Computed properties of Pb2TeI2 (R-3m)

Pb2TeI2 was derived from Sr2TeI2 (R-3m; itself a constructed crystal) by replacing Sr by Pb.

r2SCAN+rVV10: meta-GGA DFT (our DFT code), gave the structure
HSE06: hybrid DFT (our DFT code), at the r2SCAN+rVV10 geometry
rVV10: plane-wave DFT (our DFT code), relaxed for itself

Computing times, on virtual CPUs of a shared AMD EPYC server
Method | k-points | One run
r2SCAN+rVV10 (our DFT code) | 6×6×6 | 43 s on 1 CPU
r2SCAN+rVV10 (VASP) | 6×6×6 | not given
rVV10 (our DFT code) | 6×6×6 | 32 s on 1 CPU
GLLB-SC (GPAW) | 6×6×6 | not given
HSE06 (our DFT code) | 3×3×3 | 48 s on 1 CPU
PBE0+SOC (our DFT code) | 3×3×3 | 2.7 min on 2 CPUs
RPA@r2SCAN (VASP) | n/a | not given
One run is the wall time to compute the 5-atom cell from scratch, at fixed geometry with those k-points, plus any analysis of its bands, orbitals and charges, which differs between methods. The RPA's time for a cell covers about twenty starts of its program, on the primitive cell and several k-meshes, which count as one run.

Spin-orbit coupling is left out of the properties listed below, though the crystal holds I, Pb and Te. The formation energy's elemental references include the I2 molecule.

Band gap (eV): r2SCAN+rVV10 gives 1.78, HSE06 gives 2.01, rVV10 gives 1.36
Formation energy (eV/atom): r2SCAN+rVV10 gives −0.796, rVV10 gives −0.751
Volume per atom (Å³): r2SCAN+rVV10 gives 39.07, rVV10 gives 39.97
Bulk modulus (GPa): rVV10 gives 23
Harmonic-mean electron mass (m_e): r2SCAN+rVV10 gives 0.248, rVV10 gives 0.217
Harmonic-mean hole mass (m_e): r2SCAN+rVV10 gives 0.43, rVV10 gives 0.37

In r2SCAN+rVV10 the gap is direct; the valence edge is mainly Te p, I p and Pb s; the conduction edge is mainly Pb p. AK13 in the program VASP disagrees on the harmonic-mean electron mass, giving 0.551 m_e. GLLB-SC in the program GPAW disagrees on the band gap, giving 2.53 eV.

At 0 K, r2SCAN+rVV10 finds no imaginary vibration at the zone centre. The RPA's numerical error is about 5 meV per atom in a crystal with a clear gap and 15 in one without, or at times three times that, so it doesn't resolve smaller differences. In RPA@r2SCAN (VASP), at the r2SCAN+rVV10 geometry, this crystal's formation energy from the elements is −0.701 eV/atom.

data_Pb2TeI2
_symmetry_space_group_name_H-M 'R-3m'
_symmetry_Int_Tables_number 166
_cell_length_a 4.573
_cell_length_b 4.573
_cell_length_c 32.368
_cell_angle_alpha 90
_cell_angle_beta 90
_cell_angle_gamma 120
loop_
_atom_site_label
_atom_site_fract_x
_atom_site_fract_y
_atom_site_fract_z
Pb1 0 0 0.3917
Te1 0 0 0
I1 0 0 0.217